Relaxed crystal structures

CuMg2GaSe4 (I-4), relaxed in r2SCAN:
{"group": "I-4", "cell": {"a": 5.779, "c": 11.501}, "sites": [["Cu", "2a", 0, 0, 0], ["Mg", "2b", 0, 0, 0.5], ["Mg", "2c", 0, 0.5, 0.25], ["Ga", "2d", 0, 0.5, 0.75], ["Se", "8g", 0.2517, 0.2285, 0.1244]]}

CuZnGaSe3 (I-42d), relaxed in r2SCAN:
{"group": "I-42d", "cell": {"a": 5.629, "c": 33.491}, "sites": [["Zn", "4a", 0, 0, 0], ["Zn", "4b", 0, 0, 0.5], ["Cu", "8c", 0, 0, 0.1666], ["Ga", "8c", 0, 0, 0.3342], ["Se", "8d", 0.2435, 0.25, 0.125], ["Se", "16e", 0.2488, 0.7507, 0.0427]]}

CdGa4Sb4Te (R3m), relaxed in r2SCAN:
{"group": "R3m", "cell": {"a": 4.373, "c": 54.335}, "sites": [["Cd", "3a", 0, 0, 0], ["Ga", "3a", 0, 0, 0.1969], ["Ga", "3a", 0, 0, 0.4003], ["Ga", "3a", 0, 0, 0.5949], ["Ga", "3a", 0, 0, 0.7985], ["Sb", "3a", 0, 0, 0.051], ["Sb", "3a", 0, 0, 0.246], ["Sb", "3a", 0, 0, 0.4493], ["Sb", "3a", 0, 0, 0.8476], ["Te", "3a", 0, 0, 0.6436]]}
